Relaxed structures from a DFT study of a free-standing (010) film of 3 cation layers cut from monoclinic (P21/c) ZrO2; bare

They can include metastable forms, forms that only their symmetry keeps from distorting, and reference structures, such as a clean host or a free molecule. Many lattices were held, and may come from another functional. Learned potentials proposed many of the starting structures, and made any amorphous part.

A film (12 O and 6 Zr atoms), relaxed in r2SCAN+rVV10:
18
Lattice="5.1297 0 0 0.84 5.2242 0 0 0 21.3" pbc="T T F"
O 2.95 0.141 7.009
O 2.478 3.02 6.989
Zr 1.763 1.486 7.894
Zr 3.925 3.788 8.167
O 4.957 1.866 8.521
O 2.21 0.023 9.43
O 2.642 2.598 9.486
O 5.487 4.389 9.729
Zr 3.982 1.081 10.344
Zr 1.988 4.144 10.956
O 0.483 0.835 11.571
O 3.328 2.626 11.814
O 3.76 5.201 11.87
O 1.013 3.358 12.779
Zr 2.045 1.436 13.133
Zr 4.207 3.738 13.406
O 3.493 2.204 14.311
O 3.02 5.084 14.291

A film (12 O and 6 Zr atoms), relaxed in r2SCAN+rVV10:
18
Lattice="5.1297 0 0 0.84 5.2242 0 0 0 21.4" pbc="T T F"
O 2.756 0.467 6.986
O 0.84 3.143 7.488
Zr 1.567 1.411 8.216
Zr 4.655 4.456 8.175
O 4.799 0.95 8.762
O 2.921 4.764 9.317
O 2.723 2.139 9.784
O 5.397 4.226 10.164
Zr 4.065 0.929 10.865
Zr 2.038 3.687 10.928
O 0.507 2.011 11.566
O 3.443 4.971 11.832
O 3.03 2.347 12.479
O 0.914 4.822 12.609
Zr 1.515 1.001 13.306
Zr 4.478 3.656 13.351
O 0.43 2.307 14.318
O 3.442 4.931 14.414

A film (12 O and 6 Zr atoms), relaxed in r2SCAN+rVV10:
18
Lattice="5.1297 0 0 0.84 5.2242 0 0 0 21.4" pbc="T T F"
O 3.371 2.471 7.013
O 0.921 3.592 7.326
Zr 1.784 1.878 7.961
Zr 4.378 3.635 8.301
O 2.488 0.149 8.991
O 5.125 1.818 9.053
O 2.734 2.714 9.627
O 5.493 4.393 9.995
Zr 3.896 1.054 10.514
Zr 2.037 4.103 11.037
O 0.542 0.94 11.599
O 3.681 5.023 11.857
O 3.176 2.423 12.227
O 1.074 3.722 12.764
Zr 1.573 1.329 13.287
Zr 4.335 3.665 13.463
O 5.116 1.971 14.288
O 3.314 5.123 14.387

A film (12 O and 6 Zr atoms), relaxed in r2SCAN+rVV10:
18
Lattice="5.1297 0 0 0.84 5.2242 0 0 0 21.2" pbc="T T F"
O 2.613 2.8 7.037
O 4.081 5.198 7.011
Zr 1.891 1.222 7.885
Zr 4.08 3.604 8.125
O 5.18 1.81 8.568
O 2.798 4.785 9.189
O 2.808 2.189 9.602
O 5.444 4.472 9.748
Zr 4.165 1.014 10.59
Zr 1.956 3.741 10.763
O 0.487 2.235 11.406
O 3.465 5.046 11.586
O 3.024 2.439 12.309
O 0.92 4.951 12.319
Zr 1.563 1.091 13.091
Zr 4.491 3.726 13.114
O 0.463 2.4 14.099
O 3.456 5.01 14.189
